Relaxed point defects in ZrTa2C (Cmmm)

Each is one defect in a periodic cell, named by the atoms that it adds and removes. Nearby atoms may have rearranged, and its site needn't be the most stable one. Unless it was free, the lattice is the bulk crystal's, which may come from another functional.

O in place of one C atom (C11OTa24Zr12), relaxed in r2SCAN:
48
Lattice="-9.6687 0 0 4.8343 -8.7293 0 -4.8343 0 9.2484" pbc="T T T"
Zr -4.839 -8.727 0.103
Zr 0.015 -8.726 0.103
O -2.412 -8.727 0.228
C 2.423 -8.726 0.264
Ta -4.822 -5.846 1.306
Ta -0.002 -5.846 1.306
Ta -4.836 -2.878 1.306
Ta 0.012 -2.878 1.306
Ta -2.412 -7.237 1.783
Ta 2.422 -7.248 1.792
Ta -7.246 -1.487 1.783
Ta -2.412 -1.476 1.792
C -4.829 -4.362 2.835
C 0.005 -4.362 2.835
Zr -7.246 -4.362 2.978
Zr -2.412 -4.362 2.977
Zr -4.835 -8.726 3.188
Zr 0.011 -8.726 3.188
C -2.412 -8.726 3.32
C 2.422 -8.726 3.347
Ta -4.827 -5.841 4.386
Ta 0.003 -5.841 4.386
Ta -9.662 -2.883 4.386
Ta -4.831 -2.883 4.386
Ta -7.246 -7.245 4.879
Ta -2.412 -7.248 4.854
Ta -7.246 -1.475 4.854
Ta -2.412 -1.478 4.879
C -9.663 -4.362 5.917
C -4.829 -4.362 5.917
Zr -7.246 -4.361 6.071
Zr -2.412 -4.362 6.071
Zr -4.823 -8.726 6.273
Zr -0.001 -8.726 6.273
C -7.246 -8.726 6.43
C -2.412 -8.727 6.413
Ta -9.651 -5.846 7.47
Ta -4.841 -5.846 7.469
Ta -9.676 -2.877 7.47
Ta -4.817 -2.878 7.469
Ta -7.246 -7.214 7.927
Ta -12.081 -1.509 7.928
Ta -2.412 -7.253 7.953
Ta -7.246 -1.471 7.954
C -9.663 -4.362 9.002
C -4.829 -4.362 9.002
Zr -7.246 -4.361 9.148
Zr -2.412 -4.362 9.148

One interstitial H atom (C8HTa16Zr8), relaxed in r2SCAN with the lattice free:
33
Lattice="4.7976 -0.0168 6.1783 -4.8057 -0.0148 6.1847 0.0017 -8.7871 0.022" pbc="T T T"
C -0.054 -4.358 0.27
Ta -0.056 -5.845 1.797
Ta -0.067 -2.88 1.808
Zr -0.055 -8.763 2.971
Zr -2.45 -4.373 3.209
Zr 2.342 -4.364 3.204
C -0.053 -4.37 3.361
Ta -2.456 -7.277 4.391
Ta 2.344 -7.28 4.393
Ta -2.458 -1.461 4.364
Ta 2.339 -1.464 4.368
Ta -0.056 -5.852 4.888
Ta -0.056 -2.89 4.893
C -2.456 -8.759 5.92
C 2.345 -8.767 5.921
Zr -0.044 -8.731 6.034
Zr -2.461 -4.372 6.299
Zr 2.347 -4.376 6.292
C -0.054 -4.38 6.453
Ta -2.495 -1.46 7.444
Ta -2.468 -7.274 7.481
Ta 2.344 -7.289 7.48
Ta 2.345 -1.469 7.452
H -0.595 -1.148 7.599
Ta -0.059 -5.872 7.979
Ta -0.053 -2.925 8.001
C -2.466 -8.763 9.017
C 2.339 -8.775 9.008
Zr -0.062 -8.745 9.19
C -0.052 -4.396 9.544
Ta -0.058 -5.871 11.073
Ta -0.059 -2.899 11.076
Zr -0.066 -8.778 12.252

One interstitial F atom (C16FTa32Zr16), relaxed in r2SCAN with the lattice free:
65
Lattice="0 8.7745 -6.1883 0 -8.7745 -6.1883 -9.6839 0 6.1883" pbc="T T T"
Zr -4.814 -0.005 -9.292
C -2.383 -0.027 -9.305
Ta -2.406 -1.508 -7.733
Ta -2.393 1.473 -7.746
Zr -2.397 -4.409 -6.206
C -7.249 -0.027 -6.196
Zr -4.818 -0.005 -6.208
C -2.401 -0.007 -6.196
C -4.816 4.364 -6.201
Zr -2.401 4.372 -6.2
Ta -2.465 -7.32 -4.656
Ta -4.82 -5.911 -4.656
Ta -4.803 -2.919 -4.656
Ta -7.215 -1.536 -4.656
Ta -2.404 -1.485 -4.656
F -9.658 1.049 -4.656
Ta -7.167 1.455 -4.656
Ta -2.396 1.481 -4.656
Ta -4.812 2.864 -4.656
Ta -4.829 5.856 -4.656
Ta -2.417 7.239 -4.656
Zr -7.231 -4.402 -3.113
C -4.816 -4.411 -3.112
Zr -2.397 -4.409 -3.107
C -7.249 -0.027 -3.116
Zr -4.818 -0.005 -3.104
C -2.401 -0.007 -3.116
Zr -7.235 4.366 -3.107
C -4.816 4.364 -3.112
Zr -2.401 4.372 -3.113
Zr -9.658 -0.2 -2.955
Ta -7.239 -7.302 -1.566
Ta -9.658 -5.874 -1.575
Ta -4.816 -5.898 -1.562
Ta -9.658 -2.905 -1.574
Ta -4.816 -2.925 -1.562
Ta -2.406 -1.508 -1.58
Ta -7.239 1.473 -1.558
Ta -2.393 1.473 -1.566
Ta -4.816 2.876 -1.562
Ta -4.816 5.85 -1.562
Ta -7.226 7.266 -1.58
Ta -7.226 -1.508 -1.544
Ta -9.658 2.9 -1.549
Ta -9.658 5.869 -1.55
Zr -7.235 -4.409 -0.017
C -9.658 -4.342 -0.033
Zr -9.658 -0.002 0.005
C -7.231 -0.007 -0.008
Zr -4.814 -0.005 -0.02
C -2.383 -0.027 -0.008
C -9.658 4.375 -0.007
Zr -7.231 4.372 -0.011
C -4.816 4.364 -0.012
Ta -9.658 -5.681 1.532
Ta -9.658 -2.842 1.532
Ta -7.228 -1.485 1.532
Ta -7.236 1.481 1.532
Ta -9.658 2.886 1.532
Ta -9.658 5.869 1.532
C -9.658 -4.342 3.097
Zr -9.658 -0.002 3.06
C -7.231 -0.007 3.072
C -9.658 4.375 3.071
Zr -9.658 -0.2 6.019

One interstitial N atom (C16NTa32Zr16), relaxed in r2SCAN with the lattice free:
65
Lattice="-0.0208 8.7364 -6.177 0.0208 -8.7364 -6.177 -9.6952 0.0228 6.177" pbc="T T T"
Zr -4.823 0.006 -9.275
C -2.4 0.013 -9.27
Ta -0.005 -5.808 -7.727
Ta -2.41 -1.469 -7.727
Ta -2.403 1.502 -7.723
C -4.828 -4.357 -6.181
Zr -2.412 -4.367 -6.181
C -0.07 -4.265 -6.181
C -7.163 -0.082 -6.181
Zr -4.821 0.02 -6.181
C -2.405 0.01 -6.181
C -4.856 4.373 -6.181
Zr -2.425 4.394 -6.181
Ta -2.402 -7.234 -4.629
Ta -4.83 -5.848 -4.639
Ta -0.005 -5.808 -4.635
Ta -4.823 -2.878 -4.635
Ta -7.249 -1.486 -4.617
Ta -2.41 -1.469 -4.635
Ta -7.228 1.461 -4.635
Ta -2.403 1.502 -4.639
Ta -4.831 2.888 -4.629
Ta -4.857 5.859 -4.642
Ta -2.418 7.267 -4.642
Zr -7.254 -4.352 -3.096
C -4.833 -4.359 -3.092
Zr -2.41 -4.352 -3.087
Zr -9.675 0.028 -3.089
C -7.246 0.001 -3.073
Zr -4.823 0.006 -3.087
C -2.4 0.013 -3.092
C -9.703 4.412 -3.073
Zr -7.274 4.385 -3.089
C -4.854 4.377 -3.093
Zr -2.431 4.384 -3.098
Ta -7.207 -7.275 -1.55
Ta -4.81 -5.848 -1.556
Ta -9.68 -2.837 -1.569
Ta -2.423 1.502 -1.556
Ta -4.844 5.859 -1.55
Ta -7.269 7.25 -1.569
Ta -4.836 -2.877 -1.543
Ta -7.25 -1.474 -1.537
Ta -2.397 -1.469 -1.543
Ta -7.257 1.5 -1.545
Ta -9.692 2.913 -1.545
Ta -4.851 2.888 -1.546
Ta -9.699 5.887 -1.537
Zr -9.625 -8.591 -0.004
N -8.454 -6.53 -0.004
Zr -7.282 -4.469 -0.004
Zr -9.68 0.02 -0.004
C -7.252 0.018 -0.004
Zr -4.829 -0.004 -0.004
C -2.398 0.017 -0.004
C -9.697 4.394 -0.004
Zr -7.269 4.393 -0.004
Ta -7.25 -1.474 1.529
Ta -7.257 1.5 1.536
Ta -9.692 2.913 1.536
Ta -9.699 5.887 1.529
Ta -9.68 -2.837 1.56
Zr -9.675 0.028 3.081
C -7.246 0.001 3.064
C -9.703 4.412 3.064

One interstitial B atom (BC16Ta32Zr16), relaxed in r2SCAN with the lattice free:
65
Lattice="-0.0152 8.7453 -6.1877 0.0152 -8.7453 -6.1877 -9.7104 0.0167 6.1877" pbc="T T T"
C -2.408 0.002 -9.286
Ta -0.054 -5.826 -7.781
Ta -2.415 -1.472 -7.739
Ta -2.394 1.496 -7.741
Zr -2.43 -4.372 -6.192
C -0.059 -4.316 -6.192
C -7.188 -0.039 -6.192
Zr -4.817 0.017 -6.192
C -2.407 0.009 -6.192
C -4.844 4.374 -6.192
Zr -2.414 4.401 -6.192
Ta -4.856 5.868 -4.652
Ta -2.421 7.267 -4.652
Ta -2.435 -7.255 -4.636
Ta -4.853 -5.852 -4.643
Ta -0.054 -5.826 -4.603
Ta -4.832 -2.884 -4.645
Ta -7.259 -1.47 -4.638
Ta -2.415 -1.472 -4.645
Ta -7.193 1.47 -4.603
Ta -2.394 1.496 -4.643
Ta -4.812 2.899 -4.636
Zr -7.266 -4.359 -3.102
C -4.839 -4.358 -3.098
Zr -2.419 -4.35 -3.089
Zr -9.691 0.02 -3.094
C -7.264 -0.019 -3.065
Zr -4.828 -0.005 -3.089
C -2.408 0.002 -3.098
C -9.709 4.425 -3.065
Zr -7.282 4.386 -3.094
C -4.854 4.387 -3.098
Zr -2.434 4.395 -3.107
Zr -4.844 8.74 -3.107
Ta -7.178 -7.275 -1.593
Ta -4.797 -5.846 -1.56
Ta -9.699 -2.869 -1.558
Ta -2.45 1.491 -1.56
Ta -4.868 2.894 -1.553
Ta -4.848 5.862 -1.551
Ta -7.274 7.275 -1.558
Ta -4.841 -2.878 -1.544
Ta -7.265 -1.491 -1.54
Ta -2.406 -1.478 -1.544
Ta -7.275 1.489 -1.531
Ta -9.698 2.917 -1.531
Ta -9.708 5.898 -1.54
Zr -9.669 -8.65 -0.004
B -8.471 -6.542 -0.004
Zr -7.274 -4.435 -0.004
Zr -9.698 0.005 -0.004
C -7.267 -0.003 -0.004
Zr -4.849 -0.011 -0.004
C -2.418 0.016 -0.004
C -9.706 4.41 -0.004
Zr -7.275 4.402 -0.004
C -4.856 4.381 -0.004
Ta -9.699 -2.869 1.55
Ta -7.265 -1.491 1.531
Ta -7.275 1.489 1.522
Ta -9.698 2.917 1.522
Ta -9.708 5.898 1.531
Zr -9.691 0.02 3.086
C -7.264 -0.019 3.057
C -9.709 4.425 3.057

One interstitial O atom (C16OTa32Zr16), relaxed in r2SCAN with the lattice free:
65
Lattice="0 8.8332 -6.2258 0 -8.7929 -6.1696 -9.5777 -0.0202 6.1977" pbc="T T T"
Zr -0.006 0.062 -12.271
Zr -4.812 0.042 -9.187
Zr -0.008 0.042 -9.187
C -2.41 0.038 -9.044
Ta -0.003 -5.855 -7.98
Ta -0.009 -2.883 -7.975
Ta -0.023 2.964 -8.026
Ta -0.006 5.935 -8.032
Ta -2.41 -1.475 -7.516
Ta -2.41 1.488 -7.522
C -0.021 4.464 -6.481
C -0.009 -4.378 -6.447
Zr -2.41 4.601 -6.423
Zr -2.41 -4.383 -6.287
Zr -4.793 0.041 -6.082
Zr -0.027 0.041 -6.082
C -7.185 0.044 -5.928
C -2.41 -0.018 -5.945
Ta -4.814 -5.871 -4.891
Ta -0.006 -5.871 -4.891
Ta -4.816 -2.902 -4.891
Ta -0.004 -2.902 -4.891
Ta -4.761 2.975 -4.946
Ta -0.059 2.975 -4.946
O -2.41 3.268 -4.871
Ta -4.826 5.96 -4.917
Ta -2.41 -7.296 -4.374
Ta -2.41 -1.523 -4.401
Ta -7.191 -1.447 -4.395
Ta -7.178 1.526 -4.39
Ta -2.41 7.355 -4.426
Ta -2.41 1.332 -4.34
C -4.816 -4.385 -3.362
C -0.004 -4.385 -3.362
C -4.788 4.449 -3.385
C -0.032 4.449 -3.385
Zr -7.215 -4.392 -3.219
Zr -2.41 -4.398 -3.233
Zr -7.183 4.421 -3.247
Zr -2.41 4.473 -3.162
Zr -4.816 0.026 -2.976
Zr -0.004 0.026 -2.976
C -2.41 -0.055 -2.801
C -7.203 0.03 -2.83
Ta -4.796 -5.869 -1.8
Ta -4.814 -2.898 -1.807
Ta -4.817 2.937 -1.811
Ta -4.811 5.909 -1.806
Ta -7.191 -7.299 -1.267
Ta -7.201 -1.453 -1.296
Ta -2.41 -1.467 -1.284
Ta -7.207 1.514 -1.295
Ta -2.41 1.498 -1.306
Ta -7.196 7.36 -1.324
C -4.799 -4.369 -0.256
C -4.811 4.415 -0.277
Zr -7.192 -4.39 -0.113
Zr -7.205 4.423 -0.141
Zr -4.814 0.021 0.124
C -7.213 0.024 0.269
C -2.41 0.02 0.267
Ta -9.571 5.939 1.281
Ta -7.207 -1.467 1.802
Ta -7.22 1.506 1.808
C -7.195 0.01 3.368

One interstitial He atom (C16HeTa32Zr16), relaxed in r2SCAN with the lattice free:
65
Lattice="0.0009 8.7837 -6.189 -0.0004 -8.7855 -6.1917 -9.6072 -0.0015 -6.1899" pbc="T T T"
Zr -4.836 0.007 -15.362
C -7.231 0.009 -15.212
Ta -7.228 -1.471 -13.676
Ta -7.225 1.493 -13.682
Zr -7.24 -4.38 -12.505
Zr -7.219 4.404 -12.504
Zr -4.829 0.012 -12.274
Zr -0.022 0.013 -12.274
C -7.23 0.014 -12.118
C -2.425 0.008 -12.138
Ta -4.878 -5.853 -11.059
Ta -4.84 -2.891 -11.091
Ta -9.584 2.932 -11.059
Ta -4.824 2.925 -11.089
Ta -4.826 5.894 -11.086
Ta -7.241 -7.291 -10.578
Ta -7.234 -1.468 -10.583
Ta -2.425 -1.483 -10.616
Ta -7.219 1.494 -10.577
Ta -2.425 1.496 -10.611
Ta -7.224 7.316 -10.582
C -4.827 4.414 -9.556
C -4.829 -4.367 -9.544
Zr -7.231 -4.382 -9.407
Zr -2.426 -4.389 -9.402
Zr -7.228 4.402 -9.405
Zr -2.425 4.398 -9.402
Zr -4.832 0.004 -9.187
Zr -0.019 0.004 -9.187
C -2.425 -0.023 -9.08
C -7.227 0.011 -9.022
Ta -4.827 -5.861 -7.985
Ta -0.025 -5.86 -7.986
Ta -4.829 -2.895 -7.988
Ta -0.023 -2.894 -7.988
Ta -4.852 2.925 -8.013
Ta 0 2.927 -8.012
Ta -4.832 5.886 -7.988
Ta -0.017 5.887 -7.99
Ta -2.424 1.445 -7.588
Ta -2.426 -7.282 -7.498
Ta -7.229 -1.47 -7.486
Ta -2.425 -1.47 -7.499
Ta -7.233 1.494 -7.491
Ta -2.425 7.323 -7.506
C -4.825 -4.376 -6.455
C -0.027 -4.375 -6.455
C -4.827 4.382 -6.449
C -0.021 4.385 -6.449
Zr -2.426 -4.376 -6.311
Zr -2.422 4.547 -6.318
Zr -4.832 0.033 -6.081
Zr -0.02 0.034 -6.081
He -2.449 2.628 -6.051
C -7.229 0.015 -5.927
C -2.425 0.038 -5.946
Ta -0.028 -5.858 -4.9
Ta -0.025 -2.889 -4.898
Ta -0.009 5.896 -4.899
Ta -2.426 -1.471 -4.414
Ta -2.425 1.462 -4.338
C -0.024 -4.369 -3.367
C -0.022 4.419 -3.353
Zr -0.015 0.009 -2.981
C -2.426 0.002 -2.833
